Relaxed point defects in Bi2O3 (P-421c)

Each is one defect in a periodic cell, named by the atoms that it adds and removes. Nearby atoms may have rearranged, and its site needn't be the most stable one. Unless it was free, the lattice is the bulk crystal's, which may come from another functional.

F in place of one O atom (Bi24FO35, charge -1), loosely relaxed in r2SCAN+rVV10:
60
Lattice="0 7.7549 5.5632 7.7549 0 5.5632 7.7549 7.7549 -5.5632" pbc="T T T"
O 9.283 9.344 -2.695
O 6.341 6.114 -2.573
O 11.63 7.736 -2.249
Bi 5.849 4.001 -1.479
Bi 9.69 11.531 -1.424
Bi 9.743 7.576 -1.313
Bi 5.795 7.892 -1.321
Bi 13.527 7.899 -1.28
O 7.747 11.71 -0.577
O 10.141 5.486 -0.155
O 5.339 10.06 -0.189
O 2.299 2.365 0.105
O 5.479 5.331 0.178
O 10 10.253 0.24
O 3.929 7.76 0.523
O 11.55 7.777 0.53
Bi 0.199 1.869 1.212
Bi 7.61 5.785 1.271
Bi 7.862 9.717 1.308
Bi 7.633 13.516 1.293
Bi 4.016 1.908 1.523
Bi 3.747 5.886 1.519
Bi 11.426 5.903 1.531
Bi 4.014 9.644 1.499
Bi 11.803 9.647 1.503
Bi 11.56 13.629 1.469
O 7.752 11.615 2.234
O 7.744 3.932 2.277
O 13.926 9.161 2.531
O 1.601 6.303 2.645
O 9.374 6.345 2.601
O 6.104 9.269 2.604
O 9.421 13.995 2.596
O 6.107 1.52 2.668
O 6.224 6.174 2.874
O 9.159 9.377 2.969
O 11.674 7.741 3.286
O 3.847 7.805 3.28
Bi 5.903 4.034 4.024
Bi 9.631 11.463 4.046
Bi 9.609 3.751 4.052
Bi 13.579 11.823 4.109
Bi 1.966 7.678 4.266
Bi 9.763 7.662 4.333
Bi 5.754 7.856 4.298
O 7.756 11.672 5.002
O 7.746 3.775 5.068
O 5.292 2.272 5.373
O 2.418 5.521 5.398
O 10.095 5.515 5.457
O 5.436 10.025 5.484
O 5.506 5.515 5.586
O 9.998 10.066 5.659
O 13.231 13.16 5.721
O 3.897 7.779 6.112
Bi 7.665 6.024 6.784
Bi 7.828 9.703 6.824
F 7.731 3.788 7.816
O 6.272 6.203 8.455
O 9.195 9.405 8.517

F in place of one O atom (Bi48FO71, charge +1), relaxed in r2SCAN+rVV10:
120
Lattice="-7.7549 7.7549 5.5632 -7.7549 -7.7549 5.5632 7.7549 7.7549 11.1265" pbc="T T T"
O -1.597 1.402 2.604
O 1.445 1.651 2.977
O -3.873 -0.019 3.332
Bi -1.89 4.041 4.088
Bi -5.737 -0.153 4.34
Bi -1.995 0.115 4.315
O 0.002 3.878 5.037
O -5.329 -2.247 5.405
O -2.414 2.212 5.364
O -5.339 5.529 5.358
F -5.416 -5.251 5.683
O -5.485 2.441 5.771
O 2.268 2.441 5.771
O -2.253 5.304 5.782
O -3.873 -0.011 6.118
Bi -7.68 -5.777 6.909
Bi -7.929 -1.975 6.86
Bi -7.564 1.983 6.866
Bi 0.192 1.997 6.867
Bi -7.909 5.757 6.863
Bi -0.171 5.773 6.864
Bi -4.038 -1.9 7.087
Bi -3.683 1.886 7.069
Bi -4.059 5.871 7.051
O -7.787 -3.869 7.809
O -7.737 3.874 7.816
O 0.011 3.885 7.822
O -6.128 6.335 8.148
O -6.121 -1.441 8.159
O -9.362 1.441 8.166
O -1.612 1.436 8.155
O 1.631 6.333 8.155
O -9.218 6.098 8.538
O -9.212 -1.638 8.556
O -6.281 1.642 8.556
O 1.467 1.657 8.564
O -1.445 6.123 8.562
O -11.615 0.013 8.89
O -3.866 -0.008 8.89
O -3.862 7.778 8.903
Bi -5.867 -4.039 9.644
Bi -5.846 3.726 9.634
Bi 1.902 3.733 9.65
Bi -1.871 4.044 9.64
Bi -9.636 4.021 9.661
Bi -5.757 -0.165 9.849
Bi -13.516 -0.125 9.81
Bi -5.765 7.61 9.845
Bi 1.996 7.608 9.846
Bi -9.726 0.158 9.852
Bi -1.978 0.164 9.85
Bi -1.983 7.894 9.89
O -7.733 3.886 10.596
O 0.012 3.901 10.608
O -5.33 -2.24 10.945
O -2.406 2.243 10.936
O -5.317 5.533 10.929
O -2.408 9.988 10.931
O -10.111 2.232 10.994
O 2.424 5.537 10.96
O -5.482 2.464 11.341
O 2.263 2.467 11.349
O -9.997 5.33 11.331
O -2.224 5.326 11.343
O -11.619 0.015 11.686
O -3.866 0.004 11.677
O -3.861 7.757 11.672
O 3.896 7.764 11.679
Bi -7.534 2.005 12.394
Bi 0.207 1.972 12.41
Bi -7.918 5.77 12.426
Bi -0.198 5.777 12.431
Bi 0.194 9.741 12.414
Bi -4.053 -1.883 12.635
Bi -3.677 1.891 12.63
Bi -4.05 5.875 12.639
Bi 3.782 5.855 12.588
Bi -3.686 9.649 12.627
Bi 4.053 9.644 12.644
Bi -11.325 1.839 12.723
O -7.739 3.878 13.374
O 0.024 3.875 13.365
O 0.025 11.628 13.377
O -9.373 1.409 13.72
O -1.599 1.441 13.724
O -6.121 6.331 13.717
O -1.602 9.185 13.708
O 1.57 6.117 13.921
O -6.289 1.65 14.114
O 1.493 1.668 14.092
O -9.199 6.114 14.118
O -1.501 6.088 14.105
O 1.48 9.347 14.09
O -3.864 0.014 14.463
O -3.871 7.764 14.452
Bi 1.806 3.956 15.006
Bi -5.849 3.728 15.198
Bi -9.625 4.047 15.214
Bi -1.903 4.028 15.241
Bi 1.901 11.469 15.208
Bi -1.867 11.769 15.184
Bi -1.964 0.148 15.395
Bi -5.756 7.603 15.414
Bi -1.981 7.916 15.409
O 0.026 3.938 16.135
O -7.735 3.875 16.162
O 0.01 11.625 16.159
O -5.334 5.525 16.506
O -2.413 9.989 16.492
O -2.307 2.245 16.603
O -5.457 2.453 16.89
O -10.001 5.301 16.91
O -2.254 5.319 16.911
O -2.247 13.062 16.878
O -3.868 7.76 17.239
Bi -7.925 5.759 17.975
Bi -4.053 5.875 18.197
Bi -3.689 9.645 18.201
O -6.135 6.352 19.271
O -9.198 6.112 19.677

F in place of one O atom (Bi24FO35, charge +1), loosely relaxed in HSE06:
60
Lattice="0 7.7549 5.5632 7.7549 0 5.5632 7.7549 7.7549 -5.5632" pbc="T T T"
O 6.255 6.089 -2.603
O 9.176 9.424 -2.567
O 11.632 7.802 -2.22
Bi 5.873 4.018 -1.452
Bi 9.628 11.48 -1.476
Bi 9.732 7.616 -1.314
Bi 5.75 7.875 -1.291
Bi 13.519 7.861 -1.287
O 7.743 11.636 -0.554
O 10.179 5.539 -0.222
O 5.333 9.964 -0.228
F 2.343 2.55 0.121
O 5.51 5.29 0.225
O 10.05 10.25 0.211
O 3.87 7.744 0.548
O 11.623 7.764 0.548
Bi 7.527 5.765 1.32
Bi 7.963 9.741 1.312
Bi 7.579 13.502 1.319
Bi 0.08 1.977 1.364
Bi 11.505 5.854 1.419
Bi 3.685 5.869 1.493
Bi 4.1 9.626 1.474
Bi 11.801 9.639 1.491
Bi 11.403 13.634 1.456
Bi 4.225 1.827 1.552
O 7.758 3.866 2.218
O 7.767 11.62 2.24
O 1.606 6.372 2.543
O 6.141 1.355 2.556
O 6.161 9.139 2.555
O 13.911 9.143 2.58
O 9.351 14.127 2.563
O 9.316 6.136 2.753
O 6.223 6.071 2.968
O 9.252 9.354 2.957
O 11.631 7.734 3.327
O 3.874 7.763 3.324
Bi 9.535 3.959 3.887
Bi 5.831 4.027 4.137
Bi 9.655 11.487 4.105
Bi 13.623 11.78 4.068
Bi 1.97 7.626 4.212
Bi 5.766 7.893 4.24
Bi 9.763 7.585 4.288
O 7.761 3.963 4.991
O 7.767 11.657 5.02
O 2.384 5.547 5.352
O 10.172 5.515 5.372
O 5.414 9.961 5.393
O 5.442 2.234 5.458
O 13.23 13.082 5.726
O 5.47 5.296 5.789
O 10.028 10.257 5.805
O 3.883 7.771 6.119
Bi 7.997 9.74 6.841
Bi 7.536 5.777 6.867
O 7.706 3.886 7.784
O 9.221 9.432 8.542
O 6.29 6.105 8.569

F in place of one O atom (Bi24FO35, atomic moments summing to 0.6 μB), loosely relaxed in HSE06:
60
Lattice="0 7.7549 5.5632 7.7549 0 5.5632 7.7549 7.7549 -5.5632" pbc="T T T"
O 6.25 6.112 -2.627
O 9.178 9.407 -2.577
O 11.635 7.792 -2.226
Bi 5.88 4.014 -1.47
Bi 9.633 11.48 -1.481
Bi 9.735 7.625 -1.297
Bi 5.753 7.87 -1.281
Bi 13.526 7.853 -1.272
O 7.748 11.63 -0.546
O 10.184 5.522 -0.199
O 5.336 9.982 -0.201
F 2.35 2.538 0.125
O 5.518 5.322 0.201
O 10.052 10.212 0.187
O 11.652 7.762 0.544
O 3.878 7.744 0.551
Bi 7.551 5.758 1.31
Bi 7.937 9.734 1.308
Bi 7.61 13.509 1.31
Bi 0.061 1.972 1.358
Bi 11.538 5.847 1.433
Bi 3.72 5.861 1.497
Bi 4.076 9.635 1.488
Bi 11.783 9.642 1.498
Bi 11.43 13.634 1.476
Bi 4.215 1.832 1.565
O 7.766 3.859 2.224
O 7.765 11.62 2.248
O 6.142 1.377 2.573
O 1.609 6.332 2.579
O 6.155 9.18 2.588
O 13.909 9.178 2.609
O 9.354 14.097 2.599
O 9.318 6.118 2.776
O 9.248 9.333 2.941
O 6.231 6.09 2.952
O 3.879 7.742 3.326
O 11.631 7.736 3.327
Bi 9.553 3.97 3.888
Bi 5.839 4.028 4.139
Bi 9.661 11.498 4.103
Bi 13.625 11.769 4.063
Bi 1.971 7.617 4.227
Bi 9.76 7.593 4.297
Bi 5.77 7.89 4.252
O 7.77 3.966 5
O 7.771 11.67 5.028
O 2.376 5.526 5.388
O 10.177 5.505 5.389
O 5.404 9.981 5.403
O 5.448 2.26 5.481
O 13.241 13.104 5.707
O 5.474 5.326 5.773
O 10.026 10.233 5.788
O 3.893 7.774 6.119
Bi 7.981 9.728 6.839
Bi 7.564 5.781 6.869
O 7.708 3.886 7.794
O 9.227 9.401 8.524
O 6.283 6.118 8.553
